Relaxed structures from a DFT study of Be on B's site in free-standing monolayer h-BN

They can include metastable forms and reference structures, such as a clean host or a free molecule. Learned potentials proposed many of the starting structures, and made any amorphous part.

A slab (B80BeN81, charge +1, net moment 2 μB), relaxed in rev-vdW-DF2:
162
Lattice="22.5838 0 0 -11.2919 19.5581 0 0 0 16" pbc="T T F"
N -2.51 10.143 7.649
N 0 10.143 7.647
N 2.51 10.143 7.648
B -3.764 10.865 7.649
B -1.255 10.867 7.64
B 1.255 10.867 7.64
B 3.764 10.865 7.649
N -3.763 12.313 7.65
N -1.254 12.315 7.63
N 1.254 12.315 7.631
B -2.509 13.038 7.641
B 0 13.039 7.629
B 2.509 13.038 7.642
N -2.508 14.487 7.649
N 0 14.487 7.631
B -1.254 15.212 7.641
B 1.254 15.212 7.643
N -1.253 16.66 7.65
B 7.537 0.001 7.729
B 10.04 0.001 7.667
B 12.544 0.001 7.669
B 15.047 0.001 7.736
N 7.531 1.45 7.728
N 10.038 1.45 7.667
N 12.546 1.45 7.67
N 15.053 1.45 7.735
B 8.785 2.174 7.688
B 11.292 2.174 7.662
B 13.799 2.174 7.693
N 6.276 3.623 7.75
N 8.784 3.623 7.679
N 11.292 3.623 7.656
N 13.8 3.623 7.683
B 7.53 4.347 7.699
B 10.038 4.347 7.659
B 12.546 4.347 7.662
B 15.054 4.347 7.705
N 5.021 5.797 7.727
N 7.529 5.795 7.678
N 10.038 5.795 7.652
N 12.546 5.795 7.654
N 15.055 5.795 7.683
N 17.563 5.797 7.733
B -3.769 6.526 7.732
B 3.769 6.526 7.728
B 6.275 6.52 7.688
B 8.783 6.52 7.659
B 11.292 6.519 7.65
B 13.8 6.52 7.662
B 16.308 6.52 7.693
N -3.766 7.972 7.686
N -1.256 7.973 7.701
N 1.256 7.973 7.699
N 3.766 7.972 7.683
N 6.274 7.968 7.666
N 8.783 7.968 7.656
N 11.292 7.968 7.654
N 13.8 7.968 7.658
N 16.309 7.968 7.67
B -5.021 8.694 7.668
B -2.511 8.696 7.677
B 0 8.696 7.681
B 2.511 8.696 7.675
B 5.021 8.694 7.665
B 7.529 8.692 7.661
B 10.037 8.692 7.662
B 12.546 8.692 7.663
B 15.055 8.692 7.663
N -5.019 10.141 7.656
N 5.019 10.141 7.654
N 7.528 10.14 7.669
N 10.037 10.14 7.684
N 12.546 10.14 7.684
N 15.055 10.14 7.67
B -6.273 10.863 7.669
B 6.273 10.863 7.668
B 8.783 10.863 7.693
B 11.292 10.863 7.706
B 13.801 10.863 7.694
N -6.271 12.31 7.688
N 3.763 12.313 7.651
N 6.271 12.31 7.689
N 8.782 12.311 7.735
N 13.802 12.311 7.734
B -7.524 13.031 7.734
B -5.017 13.035 7.678
B 5.017 13.035 7.68
B 7.524 13.031 7.736
N -5.015 14.484 7.703
N 2.508 14.487 7.651
N 5.015 14.484 7.707
B -3.761 15.21 7.683
B 3.761 15.21 7.687
N -3.759 16.659 7.702
N 1.253 16.66 7.652
N 3.759 16.659 7.707
B -2.506 17.385 7.677
B 0 17.385 7.65
B 2.505 17.385 7.681
N -2.504 18.834 7.685
N 0 18.834 7.656
N 2.504 18.834 7.69
B 6.277 2.175 7.777
B 16.307 2.175 7.784
N 16.308 3.623 7.757
B 5.022 4.349 7.776
B 17.562 4.349 7.783
N -2.515 5.808 7.782
N 0 5.807 7.808
N 2.515 5.808 7.779
B -1.258 6.528 7.763
B 1.258 6.528 7.761
N 11.292 12.311 7.758
B 10.037 13.035 7.785
B 12.547 13.035 7.784
N -7.52 14.476 7.785
N 7.52 14.476 7.788
B -6.267 15.205 7.765
B 6.267 15.205 7.77
N -6.263 16.655 7.811
N 6.263 16.654 7.817
B -5.009 17.383 7.763
B 5.009 17.383 7.77
N -5.005 18.832 7.78
N 5.005 18.832 7.788
B 5.039 -0.001 7.865
B 17.545 -0.001 7.873
N 5.025 1.45 7.86
N 17.558 1.45 7.868
B 3.765 2.174 7.929
B 18.819 2.174 7.935
N 3.769 3.627 7.859
N 18.815 3.627 7.865
B -2.519 4.364 7.868
B 0 4.364 7.913
B 2.519 4.364 7.863
N 10.035 14.481 7.868
N 12.548 14.481 7.867
B -8.772 15.195 7.87
B 8.772 15.195 7.873
B 11.292 15.211 7.937
B -7.513 17.376 7.915
B 7.513 17.376 7.921
N -1.267 3.654 7.958
N 1.268 3.654 7.956
N -8.761 16.633 7.96
N 8.761 16.633 7.964
N -7.493 18.829 7.957
N 7.493 18.829 7.964
N 2.518 1.454 8.065
N 20.066 1.454 8.07
B -1.256 2.209 8.101
B 1.256 2.209 8.099
N 11.292 16.651 8.071
B -10.007 17.366 8.103
B 10.007 17.366 8.105
B -8.751 19.542 8.1
B 8.751 19.542 8.105
N 0 1.558 8.247
N -9.943 18.78 8.248
N 9.943 18.78 8.251
Be 0 0 8.371

A slab (B80BeN81, net moment 1 μB), relaxed in rev-vdW-DF2:
162
Lattice="22.5838 0 0 -11.2919 19.5581 0 0 0 16" pbc="T T F"
B -1.255 10.866 7.65
N -1.254 12.314 7.638
N 1.254 12.314 7.638
B -2.509 13.038 7.649
B 0 13.039 7.636
B 2.508 13.038 7.649
N 0 14.487 7.638
B 1.254 15.211 7.65
B 10.039 0 7.689
B 12.544 0 7.688
B 15.048 0 7.748
N 10.038 1.449 7.695
N 12.546 1.449 7.694
B 8.784 2.174 7.72
B 11.292 2.174 7.691
B 13.8 2.174 7.716
N 8.784 3.622 7.714
N 11.292 3.622 7.689
N 13.8 3.622 7.71
B 7.529 4.347 7.734
B 10.037 4.346 7.695
B 12.546 4.346 7.693
B 15.055 4.347 7.729
N 7.529 5.795 7.713
N 10.038 5.795 7.687
N 12.546 5.795 7.686
N 15.055 5.795 7.708
B -3.768 6.526 7.748
B 6.274 6.52 7.718
B 8.783 6.519 7.693
B 11.292 6.519 7.683
B 13.801 6.519 7.69
B 16.31 6.52 7.714
N -3.766 7.973 7.701
N -1.255 7.974 7.715
N 1.256 7.974 7.716
N 3.766 7.973 7.704
N 6.274 7.968 7.692
N 8.783 7.968 7.686
N 11.292 7.968 7.683
N 13.801 7.968 7.683
N 16.31 7.969 7.689
B -5.02 8.694 7.684
B -2.511 8.695 7.69
B 0 8.696 7.695
B 2.511 8.695 7.692
B 5.02 8.694 7.687
B 7.529 8.692 7.686
B 10.037 8.692 7.688
B 12.546 8.692 7.687
B 15.055 8.692 7.683
N -5.018 10.141 7.668
N -2.509 10.143 7.659
N 0 10.143 7.658
N 2.509 10.143 7.661
N 5.018 10.141 7.67
N 7.528 10.14 7.688
N 10.037 10.14 7.704
N 12.546 10.14 7.703
N 15.056 10.14 7.686
B -6.273 10.863 7.681
B -3.764 10.865 7.66
B 1.255 10.866 7.65
B 3.764 10.865 7.661
B 6.273 10.863 7.683
B 8.783 10.864 7.709
B 11.292 10.865 7.723
B 13.801 10.864 7.709
N -6.27 12.31 7.696
N -3.762 12.313 7.658
N 3.762 12.313 7.658
N 6.27 12.31 7.697
N 8.782 12.311 7.744
N 13.802 12.311 7.744
B -7.524 13.032 7.742
B -5.017 13.036 7.686
B 5.017 13.036 7.686
B 7.524 13.032 7.742
N -5.014 14.483 7.71
N -2.507 14.486 7.657
N 2.507 14.486 7.656
N 5.014 14.483 7.709
B -3.761 15.21 7.692
B -1.254 15.211 7.65
B 3.761 15.21 7.691
N -3.758 16.658 7.713
N -1.253 16.659 7.662
N 1.253 16.659 7.661
N 3.758 16.658 7.711
B -2.506 17.384 7.691
B 0 17.385 7.663
B 2.506 17.384 7.689
N -2.504 18.833 7.705
N 0 18.833 7.674
N 2.504 18.833 7.702
B 7.535 0 7.752
N 7.531 1.449 7.756
N 15.053 1.449 7.752
B 6.275 2.174 7.806
B 16.309 2.174 7.801
N 6.276 3.623 7.782
N 16.308 3.623 7.777
B 5.02 4.347 7.806
B 17.564 4.347 7.801
N -2.515 5.808 7.798
N 0 5.809 7.825
N 2.515 5.808 7.801
N 5.021 5.797 7.756
N 17.563 5.797 7.751
B -1.257 6.527 7.778
B 1.257 6.527 7.78
B 3.768 6.526 7.752
N 11.292 12.311 7.769
B 10.037 13.037 7.793
B 12.547 13.037 7.793
N -7.519 14.476 7.79
N 7.519 14.476 7.79
B -6.267 15.206 7.772
B 6.267 15.206 7.772
N -6.261 16.654 7.819
N 6.261 16.654 7.818
B -5.01 17.383 7.776
B 5.01 17.383 7.774
N -5.004 18.832 7.798
N 5.004 18.831 7.795
B 5.037 -0.002 7.884
B 17.547 -0.002 7.881
N 5.026 1.45 7.884
N 17.558 1.45 7.88
B 18.821 2.172 7.949
N 3.769 3.627 7.885
N 18.815 3.627 7.881
B -2.517 4.362 7.884
B 0 4.363 7.931
B 2.517 4.362 7.887
N 10.035 14.481 7.873
N 12.549 14.481 7.873
B -8.772 15.197 7.876
B 8.772 15.197 7.876
B 11.292 15.214 7.942
B -7.514 17.377 7.924
B 7.514 17.377 7.924
B 3.762 2.172 7.953
N -1.267 3.655 7.974
N 1.267 3.655 7.976
N -8.76 16.633 7.967
N 8.76 16.633 7.968
N -7.492 18.827 7.971
N 7.493 18.828 7.97
N 2.518 1.453 8.085
N 20.066 1.454 8.084
B -1.254 2.207 8.117
B 1.253 2.207 8.118
N 11.292 16.65 8.077
B -10.007 17.369 8.11
B 10.007 17.369 8.111
B -8.754 19.54 8.115
B 8.754 19.54 8.115
N 0 1.558 8.262
N -9.942 18.778 8.257
N 9.942 18.779 8.258
Be 0 -0.001 8.364

A slab (B80BeN81, charge -1), relaxed in rev-vdW-DF2:
162
Lattice="22.5838 0 0 -11.2919 19.5581 0 0 0 16" pbc="T T F"
N -5.018 10.142 7.631
N -2.509 10.143 7.607
N 0 10.144 7.6
N 2.509 10.143 7.608
N 5.018 10.142 7.634
B -3.764 10.866 7.612
B -1.254 10.866 7.589
B 1.255 10.866 7.589
B 3.764 10.866 7.614
N -3.762 12.314 7.608
N -1.254 12.315 7.569
N 1.254 12.315 7.57
N 3.762 12.314 7.608
B -2.509 13.039 7.59
B 0 13.039 7.566
B 2.509 13.039 7.59
N -2.507 14.486 7.602
N 0 14.487 7.571
N 2.507 14.486 7.601
B -1.254 15.211 7.591
B 1.254 15.211 7.59
N -1.253 16.659 7.611
N 1.253 16.659 7.609
B 0 17.384 7.615
N 0 18.833 7.636
B 10.038 -0.001 7.661
B 12.546 -0.001 7.659
B 15.052 -0.002 7.745
N 10.038 1.448 7.674
N 12.546 1.449 7.672
B 8.78 2.172 7.71
B 11.292 2.172 7.669
B 13.803 2.172 7.706
N 8.783 3.622 7.705
N 11.292 3.622 7.671
N 13.801 3.622 7.7
B 7.525 4.344 7.733
B 10.036 4.345 7.68
B 12.548 4.345 7.678
B 15.059 4.344 7.727
N 7.528 5.795 7.705
N 10.037 5.795 7.672
N 12.547 5.795 7.67
N 15.056 5.795 7.699
B -3.764 6.523 7.742
B 3.764 6.524 7.748
B 6.271 6.518 7.709
B 8.781 6.519 7.68
B 11.292 6.519 7.668
B 13.803 6.519 7.676
B 16.313 6.518 7.703
N -3.765 7.973 7.675
N -1.255 7.976 7.686
N 1.255 7.976 7.688
N 3.765 7.973 7.679
N 6.273 7.969 7.673
N 8.783 7.968 7.671
N 11.292 7.968 7.671
N 13.801 7.968 7.668
N 16.31 7.969 7.668
B -5.018 8.693 7.655
B -2.509 8.694 7.653
B 0 8.695 7.656
B 2.509 8.694 7.656
B 5.018 8.693 7.659
B 7.527 8.693 7.669
B 10.037 8.694 7.678
B 12.547 8.694 7.677
B 15.057 8.693 7.665
N 7.528 10.141 7.672
N 10.037 10.141 7.702
N 12.547 10.141 7.701
N 15.056 10.141 7.669
B -6.272 10.865 7.656
B 6.272 10.865 7.658
B 8.782 10.868 7.707
B 11.292 10.869 7.729
B 13.801 10.868 7.706
N -6.27 12.311 7.678
N 6.27 12.311 7.678
B -7.525 13.036 7.746
B -5.017 13.038 7.656
B 5.017 13.038 7.655
B 7.525 13.036 7.746
N -5.012 14.483 7.69
N 5.012 14.483 7.688
B -3.762 15.211 7.659
B 3.762 15.211 7.657
N -3.757 16.657 7.692
N 3.757 16.657 7.688
B -2.508 17.384 7.659
B 2.508 17.384 7.656
N -2.504 18.832 7.682
N 2.504 18.832 7.678
B 7.532 -0.002 7.75
N 7.53 1.448 7.759
N 15.053 1.448 7.753
B 6.269 2.17 7.827
B 16.315 2.17 7.82
N 6.275 3.623 7.796
N 16.309 3.623 7.79
B 5.014 4.344 7.826
B 17.57 4.344 7.819
N -2.514 5.81 7.807
N 0 5.812 7.839
N 2.514 5.81 7.811
N 5.019 5.797 7.758
N 17.564 5.797 7.751
B -1.255 6.526 7.777
B 1.255 6.526 7.779
N 8.781 12.312 7.755
N 11.292 12.313 7.792
N 13.803 12.312 7.755
B 10.037 13.044 7.822
B 12.547 13.044 7.823
N -7.517 14.476 7.812
N 7.517 14.476 7.809
B -6.268 15.209 7.782
B 6.268 15.209 7.778
N -6.258 16.652 7.844
N 6.258 16.652 7.839
B -5.013 17.382 7.783
B 5.013 17.382 7.778
N -5.003 18.83 7.815
N 5.004 18.83 7.808
N 5.026 1.449 7.926
N 17.558 1.449 7.92
N 3.768 3.628 7.925
N 18.816 3.628 7.919
B -2.512 4.359 7.92
B 2.512 4.359 7.924
N 10.034 14.481 7.922
N 12.55 14.481 7.923
B -8.773 15.203 7.924
B 8.773 15.203 7.922
B -6.261 19.554 7.927
B 6.261 19.554 7.921
B 3.755 2.168 8.009
B 18.829 2.168 8.004
N -1.266 3.66 8.031
N 1.266 3.66 8.033
B 0 4.361 7.975
B 11.292 15.222 8.007
N -8.756 16.632 8.034
N 8.756 16.632 8.032
B -7.515 17.378 7.978
B 7.515 17.378 7.974
N -7.489 18.825 8.036
N 7.489 18.825 8.031
N 2.519 1.455 8.165
N 20.064 1.455 8.162
B -1.247 2.203 8.199
B 1.247 2.203 8.2
N 11.292 16.649 8.164
B -10.007 17.377 8.2
B 10.007 17.377 8.199
B -8.761 19.536 8.201
B 8.76 19.536 8.199
Be 0 0 8.434
N 0 1.563 8.355
N -9.939 18.777 8.354
N 9.938 18.777 8.355
